Tetragonal BaLaRu2O6 from first principles

This crystal was modelled from BaLaFe2O6 (P4/mmm; itself a constructed crystal) by replacing Fe by Ru.

Structure relaxed by r2SCAN in the program VASP. Also run on that structure: PBEsol+SOC (VASP). Relaxed separately: PBEsol (GPAW).

Computing times, on virtual CPUs of a shared Intel Xeon server
Method | k-points | One run
r2SCAN (VASP) | 8×8×4 | not given
PBEsol (GPAW) | 8×8×4 | 3.8 min on 8 CPUs
PBEsol+SOC (VASP) | 8×8×4 | not given
MS-B86bl (VASP) | 8×8×4 | not given
MS2 (VASP) | 8×8×4 | not given
PBEsol+DMFT (w2dynamics) | 10×10×6 | not given
One run is the wall time to compute the 10-atom cell from scratch, at fixed geometry with those k-points, plus any analysis of its bands, orbitals and charges, which differs between methods. DMFT's k-points and times are for primitive cells, which can have fewer atoms, and one run covers its bands and all the iterations of its loop.

A machine-learned potential finds that this structure, once disturbed, distorts and gains at least 31 meV per atom. r2SCAN tends to overstate a metal's moments. r2SCAN often misses the gap of magnetic compounds like this one. The density of states is a broadened average over interpolated bands, and can be 20% or more from the value at the Fermi level itself. The spins were started parallel, and another order may lie lower.

Method | Formation energy (eV/atom) | Spin moment per atom (μB) | Volume per atom (Å³) | Density of states at E_F (states/eV per atom)
r2SCAN | −2.230 | 0.31 | 12.71 | 0.39
PBEsol | n/a | 0.19 | n/a | 0.67
PBEsol+SOC | n/a | 0.24 | n/a | 0.64

It has no band gap in r2SCAN, and the states at the Fermi level are mainly Ru d and O p. LDA in the program VASP disagrees on the spin moment per atom, giving 0.00 μB. The hybrid HSE06 in the program VASP has no result, as it failed a test of convergence. Dynamical mean-field theory (PBEsol+DMFT in w2dynamics; U = 4.8 eV and J = 0.62 eV on Ru d; a static U of 8 eV on O p; no 4f states) describes the paramagnet at 600 K. Such results depend on U and J, and some true Mott insulators stay metals. The paramagnet is a metal whose quasiparticles are damped, so its mass enhancement is rough. It has a mass enhancement of 1.9 and unscreened d moments of up to 0.8 μB.

At 0 K, the machine-learned potential PET-OMat-S finds it unstable, with imaginary vibration at the zone centre (down to 45i cm⁻¹).

The crystal is tetragonal, P4/mmm (No. 123), with a = 3.999 Å, c = 7.947 Å. Its sites are O 1c (1/2, 1/2, 0), 1d (1/2, 1/2, 1/2), 4i (0, 1/2, 0.275); Ru 2h (1/2, 1/2, 0.250); Ba 1a (0, 0, 0); La 1b (0, 0, 1/2).